Relaxed structures: R-3m SrCN2(11-20) on I-42d CuGaSe2(101)

1 cell of SrCN2(11-20) on 1 of CuGaSe2(101), with [1-10-1] along [010]; the film is strained by +1.2% and −0.9% in the plane and −0.3% along its normal. The learned potential PET-MAD placed the film on the substrate, for up to three pairs of terminations. DFT then relaxed up to 6 Å on each side of the interface, with the rest of the substrate held and the rest of the film rigid, and the same atoms of each slab alone.

The interface (10 C, 10 Cu, 10 Ga, 20 N, 20 Se and 10 Sr atoms), relaxed in r2SCAN+rVV10:
80
Lattice="5.5943 0 0 2.7971 6.1885 0 0 0 57.6" pbc="T T F"
Se 3.815 1.667 7.245
Cu 5.514 0.382 7.936
Cu 5.272 2.949 8.531
Se 4.3 5.226 8.828
Ga 2.882 1.01 9.337
Se 1.42 2.841 10.082
Ga 2.802 4.752 10.678
Se 4.192 0.419 11.317
Cu 5.589 2.265 11.92
Se 4.217 4.126 12.544
Cu 5.594 5.989 13.167
Se 1.399 1.654 13.772
Ga 2.797 3.527 14.415
Se 6.971 5.39 15.039
Ga 5.594 1.065 15.663
Se 4.196 2.938 16.306
Cu 5.594 4.791 16.91
Se 1.42 0.466 17.534
Cu 2.797 2.329 18.158
Se 6.993 4.183 18.762
Ga 2.797 6.055 19.405
Se 4.174 1.73 20.029
Ga 5.594 3.593 20.653
Se 4.196 5.466 21.296
Cu 2.797 1.131 21.9
Se 1.42 2.994 22.524
Cu 2.797 4.858 23.148
Se 4.196 0.523 23.752
Ga 5.594 2.396 24.395
Se 4.174 4.259 25.019
Ga 5.594 6.122 25.643
Se 1.384 1.793 26.299
Cu 2.8 3.627 26.88
Se 7.055 5.524 27.476
Cu 5.6 1.206 28.19
Se 4.168 3.046 28.753
Ga 5.615 4.929 29.3
Se 1.422 0.572 30.039
Ga 2.76 2.49 30.67
Se 6.812 4.278 31.25
N 3.664 2.454 32.379
C 4.728 1.877 32.742
Sr 3.793 5.168 32.738
N 5.713 1.37 33.195
Sr 2.204 2.063 34.632
N 5.458 5.654 34.631
N 2.111 4.652 34.697
C 6.586 5.158 34.666
N 3.996 2.498 36.517
C 5.126 2.015 36.596
Sr 3.79 5.12 36.626
N 6.258 1.538 36.675
Sr 2.403 2.008 38.572
N 2.136 4.614 38.572
C 6.598 5.102 38.572
N 5.467 5.592 38.572
N 0.737 1.519 40.541
C 5.2 2.008 40.541
N 4.068 2.498 40.541
Sr 3.801 5.103 40.541
Sr 2.403 2.008 42.511
N 2.136 4.614 42.511
C 6.598 5.102 42.511
N 5.467 5.592 42.511
N 0.737 1.519 44.48
C 5.2 2.008 44.48
N 4.068 2.498 44.48
Sr 3.801 5.103 44.48
Sr 2.406 2.008 46.427
N 2.139 4.621 46.476
C 6.601 5.103 46.475
N 5.47 5.584 46.464
N 0.743 1.516 48.434
C 5.213 2.005 48.418
N 4.087 2.493 48.413
Sr 3.813 5.098 48.515
Sr 2.426 1.998 50.239
N 2.055 4.425 50.307
C 6.618 5.092 50.312
N 5.589 5.761 50.285

The slab of I-42d CuGaSe2(101) alone (10 Cu, 10 Ga and 20 Se atoms), relaxed in r2SCAN+rVV10:
40
Lattice="5.5943 0 0 2.7971 6.1885 0 0 0 38.4" pbc="T T F"
Se 3.815 1.667 7.214
Cu 5.514 0.382 7.905
Cu 5.272 2.949 8.5
Se 4.3 5.226 8.797
Ga 2.882 1.01 9.306
Se 1.42 2.841 10.051
Ga 2.802 4.752 10.647
Se 4.192 0.419 11.286
Cu 5.589 2.265 11.889
Se 4.217 4.126 12.513
Cu 5.594 5.989 13.137
Se 1.399 1.654 13.741
Ga 2.797 3.527 14.384
Se 6.971 5.39 15.008
Ga 5.594 1.065 15.632
Se 4.196 2.938 16.275
Cu 5.594 4.791 16.879
Se 1.42 0.466 17.503
Cu 2.797 2.329 18.127
Se 6.993 4.183 18.731
Ga 2.797 6.055 19.374
Se 4.174 1.73 19.998
Ga 5.594 3.593 20.622
Se 4.196 5.466 21.265
Cu 2.797 1.131 21.869
Se 1.42 2.994 22.493
Cu 2.797 4.858 23.117
Se 4.196 0.523 23.722
Ga 5.594 2.396 24.365
Se 4.174 4.259 24.988
Ga 5.594 6.122 25.612
Se 1.399 1.798 26.25
Cu 2.766 3.673 26.881
Se 7.003 5.552 27.486
Cu 5.723 1.126 28.187
Se 4.297 3.043 28.622
Ga 5.593 4.997 29.405
Ga 2.412 2.63 29.984
Se 1.328 0.55 30.18
Se 7.019 4.343 31.186

The strained slab of R-3m SrCN2(11-20) alone (10 C, 20 N and 10 Sr atoms), relaxed in r2SCAN+rVV10:
40
Lattice="5.5943 0 0 2.7971 6.1885 0 0 0 30.72" pbc="T T F"
N 0.651 1.317 6.616
C 5.214 1.986 6.626
N 4.184 2.657 6.645
Sr 3.812 5.081 6.649
Sr 2.401 1.994 8.397
N 2.131 4.604 8.456
C 6.596 5.089 8.47
N 5.467 5.573 8.479
N 0.725 1.516 10.429
C 5.187 2.002 10.435
N 4.054 2.486 10.444
Sr 3.786 5.095 10.462
Sr 2.383 2.003 12.406
N 2.116 4.608 12.406
C 6.579 5.097 12.406
N 5.447 5.586 12.406
N 0.717 1.514 14.375
C 5.18 2.003 14.375
N 4.048 2.492 14.375
Sr 3.782 5.097 14.375
Sr 2.383 2.003 16.344
N 2.116 4.608 16.344
C 6.579 5.097 16.344
N 5.447 5.586 16.344
N 0.717 1.514 18.314
C 5.18 2.003 18.314
N 4.048 2.492 18.314
Sr 3.782 5.097 18.314
Sr 2.386 2.003 20.261
N 2.12 4.615 20.31
C 6.582 5.097 20.309
N 5.45 5.578 20.297
N 4.067 2.487 22.247
N 0.724 1.51 22.268
C 5.193 2 22.251
Sr 3.793 5.093 22.349
Sr 2.406 1.992 24.073
N 2.035 4.42 24.141
C 6.599 5.087 24.146
N 5.569 5.755 24.119

The interface (10 C, 10 Cu, 10 Ga, 20 N, 20 Se and 10 Sr atoms), relaxed in r2SCAN+rVV10:
80
Lattice="5.5943 0 0 2.7971 6.1885 0 0 0 56" pbc="T T F"
Se 4.212 5.305 6.538
Se 6.908 2.914 7.549
Ga 2.404 0.838 7.727
Ga 2.785 4.657 8.323
Se 4.281 0.423 9.102
Cu 5.707 2.336 9.543
Se 4.198 4.105 10.24
Cu 5.562 5.978 10.855
Se 1.393 1.666 11.474
Ga 2.797 3.527 12.115
Se 6.971 5.39 12.739
Ga 5.594 1.065 13.362
Se 4.196 2.938 14.005
Cu 5.594 4.791 14.61
Se 1.42 0.466 15.234
Cu 2.797 2.329 15.857
Se 6.993 4.183 16.462
Ga 2.797 6.055 17.105
Se 4.174 1.73 17.729
Ga 5.594 3.593 18.353
Se 4.196 5.466 18.996
Cu 2.797 1.131 19.6
Se 1.42 2.994 20.224
Cu 2.797 4.858 20.848
Se 4.196 0.523 21.452
Ga 5.594 2.396 22.095
Se 4.174 4.259 22.719
Ga 5.594 6.122 23.343
Se 1.399 1.806 23.986
Cu 2.797 3.66 24.59
Se 7.014 5.523 25.214
Cu 5.611 1.187 25.853
Se 4.202 3.047 26.409
Ga 5.604 4.905 27.081
Se 1.394 0.578 27.725
Ga 2.894 2.408 28.335
Se 6.966 4.286 28.997
Cu 2.887 6.079 29.589
Se 4.177 1.788 30.245
Cu 4.928 4.109 30.271
N 3.885 5.394 31.374
Sr 1.439 1.786 31.813
C 2.912 4.798 31.924
N 2.004 4.223 32.464
C 4.096 1.605 33.746
N 5.223 2.099 33.686
Sr 5.421 4.731 33.732
N 2.967 1.118 33.804
Sr 1.224 1.641 35.712
C 2.588 4.734 35.708
N 3.723 5.21 35.665
N 7.049 4.258 35.752
N 2.849 1.137 37.673
C 3.981 1.627 37.673
N 5.113 2.116 37.673
Sr 5.38 4.721 37.673
Sr 1.184 1.626 39.642
N 7.045 4.231 39.642
C 2.582 4.721 39.642
N 3.714 5.21 39.642
N 2.849 1.137 41.612
C 3.981 1.627 41.612
N 5.113 2.116 41.612
Sr 5.38 4.721 41.612
Sr 1.184 1.626 43.581
N 7.045 4.231 43.581
C 2.582 4.721 43.581
N 3.714 5.21 43.581
Sr 5.383 4.721 45.528
N 2.852 1.145 45.565
C 3.984 1.626 45.576
N 5.116 2.108 45.577
N 7.064 4.237 47.514
C 2.596 4.724 47.519
N 3.72 5.214 47.535
Sr 1.195 1.631 47.616
Sr 5.403 4.731 49.34
N 2.971 0.969 49.386
C 4.001 1.637 49.413
N 5.032 2.304 49.408

The slab of I-42d CuGaSe2(101) alone (10 Cu, 10 Ga and 20 Se atoms), relaxed in r2SCAN+rVV10:
40
Lattice="5.5943 0 0 2.7971 6.1885 0 0 0 38.4" pbc="T T F"
Se 4.212 5.305 7.213
Se 6.908 2.914 8.224
Ga 2.404 0.838 8.401
Ga 2.785 4.657 8.998
Se 4.281 0.423 9.777
Cu 5.707 2.336 10.217
Se 4.198 4.105 10.914
Cu 5.562 5.978 11.53
Se 1.393 1.666 12.148
Ga 2.797 3.527 12.789
Se 6.971 5.39 13.413
Ga 5.594 1.065 14.037
Se 4.196 2.938 14.68
Cu 5.594 4.791 15.284
Se 1.42 0.466 15.908
Cu 2.797 2.329 16.532
Se 6.993 4.183 17.137
Ga 2.797 6.055 17.78
Se 4.174 1.73 18.403
Ga 5.594 3.593 19.027
Se 4.196 5.466 19.67
Cu 2.797 1.131 20.275
Se 1.42 2.994 20.898
Cu 2.797 4.858 21.522
Se 4.196 0.523 22.127
Ga 5.594 2.396 22.77
Se 4.174 4.259 23.394
Ga 5.594 6.122 24.017
Se 1.399 1.806 24.66
Cu 2.797 3.66 25.265
Se 7.014 5.523 25.889
Cu 5.599 1.193 26.515
Se 4.197 3.041 27.109
Ga 5.598 4.898 27.754
Se 1.424 0.626 28.357
Ga 2.899 2.449 29.094
Se 7.097 4.409 29.615
Cu 5.287 0.489 29.902
Cu 5.525 3.074 30.545
Se 3.826 1.77 31.183
